Relaxed structures: P42/m La2Pd2O5(110) on P42/mnm TiO2(101)

1 cell of La2Pd2O5(110) on 2 of TiO2(101), with [001] along [10-1]; the film is strained by −2.7% and −2.9% in the plane and +3.0% along its normal. The learned potential PET-MAD placed the film on the substrate, for up to three pairs of terminations. DFT then relaxed up to 6 Å on each side of the interface, with the rest of the substrate held and the rest of the film rigid, and the same atoms of each slab alone.

The interface (20 La, 114 O, 20 Pd and 32 Ti atoms), relaxed in r2SCAN+rVV10:
186
Lattice="0 5.4581 0 -9.175 0 0 0 0 57.6" pbc="T T F"
O -8.214 1.795 7.084
O -3.626 1.795 7.084
O -7.845 4.523 7.085
O -3.257 4.523 7.085
Ti -8.947 0.342 7.889
Ti -4.359 0.342 7.889
Ti -7.109 3.07 7.889
Ti -2.522 3.07 7.889
O -5.978 1.435 8.529
O -1.391 1.435 8.529
O -5.492 4.165 8.53
O -0.904 4.165 8.53
O -8.252 0.213 9.562
O -3.664 0.213 9.562
O -7.805 2.943 9.562
O -3.218 2.943 9.562
Ti -6.774 1.361 10.242
Ti -2.187 1.361 10.242
Ti -4.694 4.089 10.239
Ti -0.107 4.089 10.239
O -5.501 2.569 11.031
O -0.913 2.569 11.031
O -5.969 5.298 11.031
O -1.381 5.298 11.031
O -7.771 1.347 11.999
O -3.183 1.347 11.999
O -8.284 4.076 12.001
O -3.697 4.076 12.001
Ti -4.588 2.554 12.767
Ti 0 2.554 12.767
Ti -6.881 5.283 12.767
Ti -2.294 5.283 12.767
O -5.485 0.998 13.524
O -0.898 0.998 13.524
O -5.983 3.727 13.524
O -1.396 3.727 13.524
O -8.277 2.507 14.497
O -3.689 2.507 14.497
O -7.779 5.237 14.497
O -3.192 5.237 14.497
Ti -4.588 0.952 15.253
Ti 0 0.952 15.253
Ti -6.881 3.681 15.253
Ti -2.294 3.681 15.253
O -5.983 2.125 16.009
O -1.396 2.125 16.009
O -5.485 4.854 16.009
O -0.898 4.854 16.009
O -8.277 0.905 16.982
O -3.689 0.905 16.982
O -7.779 3.634 16.982
O -3.192 3.634 16.982
Ti -6.881 2.078 17.739
Ti -2.294 2.078 17.739
Ti -4.588 4.807 17.739
Ti 0 4.807 17.739
O -5.983 0.522 18.495
O -1.396 0.522 18.495
O -5.485 3.251 18.495
O -0.898 3.251 18.495
O -7.779 2.032 19.468
O -3.192 2.032 19.468
O -8.277 4.761 19.468
O -3.689 4.761 19.468
Ti -6.881 0.476 20.224
Ti -2.294 0.476 20.224
Ti -4.588 3.205 20.224
Ti 0 3.205 20.224
O -0.861 1.609 20.933
O -5.533 1.666 20.983
O -6.009 4.37 20.993
O -1.417 4.377 20.984
O -3.22 0.472 21.938
O -7.795 0.393 21.952
O -8.274 3.133 21.968
O -3.733 3.199 21.953
Ti -6.919 4.224 22.637
Ti -2.397 4.41 22.643
Ti -0.006 1.412 22.669
Ti -4.632 1.604 22.889
O -1.374 2.772 23.19
O -5.567 0.035 23.469
O -0.962 0.063 23.465
O -5.931 2.912 23.546
O -3.697 1.693 24.424
O -8.349 1.516 24.494
O -3.243 4.191 24.461
O -7.667 4.367 24.671
Ti -2.046 2.584 24.824
Ti -5.028 4.384 24.934
Ti -0.158 0.043 25.49
Ti -7.444 2.783 25.5
O -0.972 3.874 25.569
O -1.531 1.186 25.932
O -5.697 2.93 26.114
O -5.121 5.403 26.361
O -8.354 0.123 27.172
O -8.191 2.86 27.209
La -3.628 1.393 27.506
Pd -0.475 4.178 27.904
La -6.293 4.24 28.315
O -1.837 2.81 28.436
O -1.859 0.045 28.469
Pd -7.913 1.468 28.661
O -4.625 2.813 29.111
O -4.592 0.119 29.213
Pd -1.332 1.437 29.807
O -7.409 0.144 30.118
O -7.378 2.781 30.105
La -2.937 4.153 30.109
Pd -8.763 4.175 30.607
La -5.395 1.469 30.927
O -0.976 0.035 31.225
O -0.968 2.846 31.218
O -3.726 0.074 32.183
O -3.719 2.827 32.176
La -8.498 1.447 32.361
Pd -5.103 4.176 32.73
O -6.495 0.116 33.132
O -6.488 2.76 33.124
La -1.811 4.19 33.315
Pd -3.344 1.454 33.63
O -0.09 0.099 34.11
O -0.09 2.811 34.106
Pd -6.004 1.448 34.583
La -7.546 4.174 34.902
O -2.862 0.142 35.092
O -2.862 2.787 35.084
Pd -4.252 4.186 35.486
La -0.815 1.453 35.881
O -5.643 0.065 36.042
O -5.632 2.837 36.037
O -8.309 0.066 37.043
O -8.297 2.84 37.038
La -3.95 1.453 37.198
Pd -0.515 4.176 37.594
O -1.907 0.116 37.996
O -1.901 2.76 37.987
La -6.398 4.19 38.179
Pd -7.931 1.454 38.494
O -4.677 0.099 38.974
O -4.678 2.811 38.97
Pd -1.417 1.448 39.447
La -2.958 4.174 39.765
O -7.45 2.787 39.948
O -7.45 0.142 39.956
Pd -8.839 4.186 40.349
La -5.403 1.453 40.745
O -1.055 0.065 40.906
O -1.044 2.837 40.901
O -3.722 0.066 41.907
O -3.709 2.84 41.902
La -8.538 1.453 42.062
Pd -5.103 4.176 42.457
O -6.495 0.116 42.86
O -6.488 2.76 42.851
La -1.811 4.19 43.043
Pd -3.344 1.454 43.358
O -0.09 0.099 43.838
O -0.09 2.811 43.834
Pd -6.004 1.448 44.311
La -7.546 4.174 44.629
O -2.862 0.142 44.819
O -2.862 2.787 44.812
Pd -4.252 4.186 45.213
La -0.845 1.459 45.581
O -5.629 0.075 45.781
O -5.628 2.832 45.776
O -8.315 0.071 46.738
O -8.317 2.849 46.736
La -3.966 1.452 46.967
Pd -0.56 4.189 47.231
O -1.968 0.121 47.645
O -1.96 2.792 47.643
La -6.442 4.186 47.873
Pd -7.985 1.46 48.175
O -4.767 0.118 48.88
O -4.767 2.792 48.883
Pd -1.443 1.455 49.139
La -2.826 4.181 49.447
O -7.524 0.089 49.612
O -7.522 2.828 49.616
Pd -8.989 4.186 50.087
La -5.851 1.455 50.31
O -1.202 0.074 50.533
O -1.196 2.837 50.536

The strained slab of P42/m La2Pd2O5(110) alone (20 La, 50 O and 20 Pd atoms), relaxed in r2SCAN+rVV10:
90
Lattice="0 5.4581 0 -9.175 0 0 0 0 38.4" pbc="T T F"
O -8.122 0.037 7.657
O -8.122 2.825 7.657
La -3.473 1.431 7.855
Pd -0.354 4.16 8.094
O -1.809 0.066 8.562
O -1.809 2.797 8.561
La -6.507 4.16 8.741
Pd -7.884 1.432 9.054
O -4.56 0.091 9.284
O -4.561 2.77 9.285
Pd -1.326 1.432 9.989
La -2.877 4.159 10.287
O -7.359 0.092 10.54
O -7.359 2.771 10.54
Pd -8.767 4.161 10.94
La -5.356 1.431 11.175
O -1.012 0.039 11.434
O -1.012 2.825 11.435
O -3.708 0.05 12.393
O -3.704 2.813 12.388
La -8.485 1.432 12.589
Pd -5.086 4.157 12.957
O -6.478 0.097 13.359
O -6.472 2.74 13.351
La -1.794 4.171 13.542
Pd -3.327 1.435 13.857
O -0.073 0.08 14.337
O -0.073 2.792 14.333
Pd -5.987 1.429 14.81
La -7.529 4.155 15.128
O -2.846 0.123 15.319
O -2.846 2.768 15.311
Pd -4.235 4.167 15.713
La -0.799 1.434 16.108
O -5.626 0.046 16.269
O -5.615 2.818 16.264
O -8.292 0.047 17.27
O -8.28 2.82 17.265
La -3.934 1.434 17.425
Pd -0.498 4.157 17.821
O -1.89 0.097 18.223
O -1.884 2.74 18.214
La -6.382 4.171 18.406
Pd -7.914 1.435 18.721
O -4.66 0.08 19.201
O -4.661 2.792 19.197
Pd -1.4 1.429 19.674
La -2.941 4.155 19.992
O -7.433 0.123 20.183
O -7.433 2.768 20.175
Pd -8.822 4.167 20.576
La -5.386 1.434 20.971
O -1.038 0.046 21.133
O -1.028 2.818 21.128
O -3.705 0.047 22.134
O -3.692 2.82 22.129
La -8.521 1.434 22.289
Pd -5.086 4.157 22.684
O -6.478 0.097 23.087
O -6.472 2.74 23.078
La -1.794 4.171 23.27
Pd -3.327 1.435 23.585
O -0.073 0.08 24.065
O -0.073 2.792 24.061
Pd -5.987 1.429 24.537
La -7.529 4.155 24.856
O -2.846 0.123 25.046
O -2.846 2.768 25.039
Pd -4.235 4.167 25.44
La -0.828 1.44 25.808
O -5.612 0.056 26.008
O -5.611 2.813 26.003
O -8.299 0.051 26.965
O -8.3 2.83 26.963
La -3.95 1.433 27.194
Pd -0.543 4.17 27.457
O -1.951 0.102 27.872
O -1.944 2.773 27.87
La -6.425 4.167 28.1
Pd -7.969 1.441 28.402
O -4.75 0.099 29.107
O -4.75 2.773 29.109
Pd -1.426 1.436 29.366
La -2.809 4.162 29.674
O -7.507 0.07 29.839
O -7.505 2.808 29.843
Pd -8.973 4.167 30.314
La -5.834 1.436 30.537
O -1.185 0.055 30.76
O -1.179 2.818 30.763

The interface (20 La, 114 O, 20 Pd and 32 Ti atoms), relaxed in r2SCAN+rVV10:
186
Lattice="0 5.4581 0 -9.175 0 0 0 0 60.48" pbc="T T F"
O -8.214 1.795 7.541
O -3.626 1.795 7.541
O -7.845 4.523 7.542
O -3.257 4.523 7.542
Ti -8.947 0.342 8.346
Ti -4.359 0.342 8.346
Ti -7.109 3.07 8.346
Ti -2.522 3.07 8.346
O -5.978 1.435 8.986
O -1.391 1.435 8.986
O -5.492 4.165 8.987
O -0.904 4.165 8.987
O -8.252 0.213 10.019
O -3.664 0.213 10.019
O -7.805 2.943 10.019
O -3.218 2.943 10.019
Ti -6.774 1.361 10.699
Ti -2.187 1.361 10.699
Ti -4.694 4.089 10.697
Ti -0.107 4.089 10.697
O -5.501 2.569 11.488
O -0.913 2.569 11.488
O -5.969 5.298 11.488
O -1.381 5.298 11.488
O -7.771 1.347 12.456
O -3.183 1.347 12.456
O -8.284 4.076 12.458
O -3.697 4.076 12.458
Ti -4.588 2.554 13.225
Ti 0 2.554 13.225
Ti -6.881 5.283 13.225
Ti -2.294 5.283 13.225
O -5.485 0.998 13.981
O -0.898 0.998 13.981
O -5.983 3.727 13.981
O -1.396 3.727 13.981
O -8.277 2.507 14.954
O -3.689 2.507 14.954
O -7.779 5.237 14.954
O -3.192 5.237 14.954
Ti -4.588 0.952 15.71
Ti 0 0.952 15.71
Ti -6.881 3.681 15.71
Ti -2.294 3.681 15.71
O -5.983 2.125 16.466
O -1.396 2.125 16.466
O -5.485 4.854 16.466
O -0.898 4.854 16.466
O -8.277 0.905 17.44
O -3.689 0.905 17.44
O -7.779 3.634 17.44
O -3.192 3.634 17.44
Ti -6.881 2.078 18.196
Ti -2.294 2.078 18.196
Ti -4.588 4.807 18.196
Ti 0 4.807 18.196
O -5.983 0.522 18.952
O -1.396 0.522 18.952
O -5.485 3.251 18.952
O -0.898 3.251 18.952
O -7.779 2.032 19.925
O -3.192 2.032 19.925
O -8.277 4.761 19.925
O -3.689 4.761 19.925
Ti -6.881 0.476 20.682
Ti -2.294 0.476 20.682
Ti -4.588 3.205 20.682
Ti 0 3.205 20.682
O -5.463 1.654 21.466
O -0.901 1.659 21.465
O -5.99 4.387 21.466
O -1.407 4.386 21.466
O -7.798 0.447 22.413
O -3.194 0.441 22.442
O -8.277 3.17 22.425
O -3.669 3.172 22.431
Ti -9.136 1.644 23.162
Ti -4.465 1.642 23.212
Ti -6.966 4.392 23.156
Ti -2.376 4.358 23.215
O -0.914 0.04 23.896
O -5.507 0.064 23.917
O -5.961 2.79 23.854
O -1.379 2.774 23.937
O -8.25 1.558 24.892
O -7.781 4.288 24.914
O -3.684 1.592 24.984
O -3.21 4.327 24.952
Ti -6.761 2.62 25.451
Ti -2.049 2.636 25.646
Ti -4.776 5.35 25.569
Ti -0.179 5.353 25.557
O -5.93 1.25 26.388
O -1.231 1.222 26.379
O -5.609 3.935 26.376
O -0.939 3.952 26.399
La -4.952 2.491 28.372
O -3.068 1.153 28.981
O -3.055 3.82 28.969
Pd -4.375 5.214 29.575
O -5.778 3.842 30.048
O -5.777 1.121 30.053
La -1.165 5.211 30.119
Pd -2.745 2.486 30.473
O -8.738 1.088 30.922
O -8.74 3.874 30.922
Pd -5.38 2.482 31.5
La -7.062 5.21 31.647
O -2.284 1.14 31.909
O -2.28 3.831 31.909
Pd -3.675 5.213 32.342
La -0.222 2.481 32.586
O -5.067 1.083 32.905
O -5.064 3.882 32.905
O -7.769 1.09 33.883
O -7.764 3.872 33.878
La -3.363 2.482 34.042
Pd -9.162 5.206 34.417
O -1.379 1.146 34.819
O -1.372 3.79 34.81
La -5.87 5.22 35.002
Pd -7.402 2.484 35.317
O -4.149 1.129 35.797
O -4.149 3.841 35.793
Pd -0.888 2.478 36.27
La -2.429 5.205 36.588
O -6.921 1.172 36.779
O -6.921 3.817 36.771
Pd -8.31 5.216 37.173
La -4.874 2.483 37.568
O -0.526 1.096 37.729
O -0.516 3.867 37.724
O -3.193 1.097 38.73
O -3.181 3.87 38.725
La -8.009 2.483 38.885
Pd -4.574 5.206 39.28
O -5.966 1.146 39.683
O -5.96 3.79 39.674
La -1.282 5.22 39.866
Pd -2.815 2.484 40.181
O -8.736 1.129 40.661
O -8.736 3.841 40.657
Pd -5.476 2.478 41.133
La -7.017 5.205 41.452
O -2.334 1.172 41.642
O -2.334 3.817 41.635
Pd -3.723 5.216 42.036
La -0.287 2.483 42.431
O -5.114 1.096 42.593
O -5.103 3.867 42.587
O -7.781 1.097 43.594
O -7.768 3.87 43.589
La -3.422 2.483 43.748
Pd -9.162 5.206 44.144
O -1.379 1.146 44.546
O -1.372 3.79 44.538
La -5.87 5.22 44.729
Pd -7.402 2.484 45.044
O -4.149 1.129 45.525
O -4.149 3.841 45.52
Pd -0.888 2.478 45.997
La -2.429 5.205 46.316
O -6.921 1.172 46.506
O -6.921 3.817 46.498
Pd -8.31 5.216 46.9
La -4.926 2.488 47.275
O -0.532 1.093 47.443
O -0.531 3.875 47.437
O -3.205 1.103 48.432
O -3.206 3.878 48.432
La -8.089 2.485 48.698
Pd -4.589 5.22 48.993
O -5.994 1.154 49.397
O -5.989 3.824 49.396
La -1.23 5.219 49.65
Pd -2.875 2.491 49.842
O -8.749 1.104 50.388
O -8.747 3.875 50.384
Pd -5.541 2.489 50.833
La -7.143 5.217 51.119
O -2.496 1.146 51.343
O -2.498 3.834 51.346
Pd -3.886 5.219 51.809
O -5.208 1.168 52.359
O -5.207 3.81 52.361
La -3.397 2.487 52.919

The strained slab of P42/m La2Pd2O5(110) alone (20 La, 50 O and 20 Pd atoms), relaxed in r2SCAN+rVV10:
90
Lattice="0 5.4581 0 -9.175 0 0 0 0 38.4" pbc="T T F"
La -4.824 2.456 6.921
O -3.031 1.13 7.521
O -3.031 3.783 7.52
Pd -4.36 5.185 8.079
O -5.76 1.116 8.487
O -5.76 3.797 8.487
La -1.14 5.185 8.77
Pd -2.703 2.456 9.043
O -8.706 1.064 9.495
O -8.706 3.846 9.495
Pd -5.373 2.457 9.99
La -7.027 5.184 10.196
O -2.266 1.119 10.481
O -2.266 3.794 10.481
Pd -3.672 5.186 10.87
La -0.186 2.455 11.192
O -5.058 1.068 11.411
O -5.056 3.846 11.411
O -7.736 1.059 12.418
O -7.732 3.854 12.412
La -3.35 2.456 12.599
Pd -9.14 5.182 12.96
O -1.357 1.122 13.362
O -1.351 3.765 13.354
La -5.849 5.195 13.545
Pd -7.381 2.459 13.86
O -4.127 1.104 14.34
O -4.128 3.816 14.336
Pd -0.867 2.454 14.813
La -2.408 5.18 15.131
O -6.9 1.148 15.322
O -6.9 3.792 15.314
Pd -8.289 5.191 15.716
La -4.853 2.459 16.111
O -0.505 1.071 16.272
O -0.495 3.843 16.267
O -3.172 1.072 17.273
O -3.16 3.845 17.268
La -7.988 2.459 17.428
Pd -4.553 5.182 17.823
O -5.945 1.122 18.226
O -5.939 3.765 18.217
La -1.261 5.195 18.409
Pd -2.794 2.459 18.724
O -8.715 1.104 19.204
O -8.715 3.816 19.2
Pd -5.455 2.454 19.677
La -6.996 5.18 19.995
O -2.313 1.148 20.185
O -2.313 3.792 20.178
Pd -3.702 5.191 20.579
La -0.266 2.459 20.974
O -5.093 1.071 21.136
O -5.082 3.843 21.131
O -7.76 1.072 22.137
O -7.747 3.845 22.132
La -3.401 2.459 22.292
Pd -9.14 5.182 22.687
O -1.357 1.122 23.09
O -1.351 3.765 23.081
La -5.849 5.195 23.273
Pd -7.381 2.459 23.587
O -4.127 1.104 24.068
O -4.128 3.816 24.063
Pd -0.867 2.454 24.54
La -2.408 5.18 24.859
O -6.9 1.148 25.049
O -6.9 3.792 25.041
Pd -8.289 5.191 25.443
La -4.905 2.463 25.819
O -0.51 1.068 25.986
O -0.51 3.85 25.98
O -3.184 1.079 26.975
O -3.185 3.853 26.975
La -8.068 2.461 27.241
Pd -4.568 5.195 27.536
O -5.973 1.129 27.94
O -5.968 3.8 27.939
La -1.209 5.195 28.193
Pd -2.853 2.466 28.385
O -8.728 1.079 28.931
O -8.726 3.851 28.927
Pd -5.52 2.464 29.376
La -7.122 5.192 29.662
O -2.475 1.121 29.886
O -2.477 3.81 29.889
Pd -3.865 5.195 30.352
O -5.187 1.143 30.902
O -5.186 3.785 30.904
La -3.376 2.462 31.462
